Relaxed structures: RbPtO6I

The I and Pt atoms of RbPtO6I were arranged in different patterns on the sites that they share. All patterns used one cell of 18 atoms with 4 of these sites, and the atoms and the lattice relaxed.

RbPtO6I (P312), relaxed in r2SCAN (VASP):
{"group": "P312", "cell": {"a": 5.193, "c": 6.393}, "sites": [["I", "1d", "1/3", "2/3", 0.5], ["O", "6l", 0.0163, 0.3771, 0.3327], ["Pt", "1f", "2/3", "1/3", 0.5], ["Rb", "1a", 0, 0, 0]]}

RbPtO6I (P-31c), relaxed in PBEsol (VASP):
{"group": "P-31c", "cell": {"a": 5.201, "c": 12.701}, "sites": [["I", "2d", "1/3", "2/3", 0.75], ["O", "12i", 0.011, 0.3741, 0.8346], ["Pt", "2c", "1/3", "2/3", 0.25], ["Rb", "2b", 0, 0, 0]]}

RbPtO6I (P-31m), unstable to distortion according to a learned potential, relaxed in PBEsol (VASP):
{"group": "P-31m", "cell": {"a": 5.411, "c": 12.341}, "sites": [["I", "2c", "1/3", "2/3", 0], ["O", "6k", 0, 0.376, 0.0915], ["O", "6k", 0, 0.3909, 0.586], ["Pt", "2d", "1/3", "2/3", 0.5], ["Rb", "2e", 0, 0, 0.2661]]}
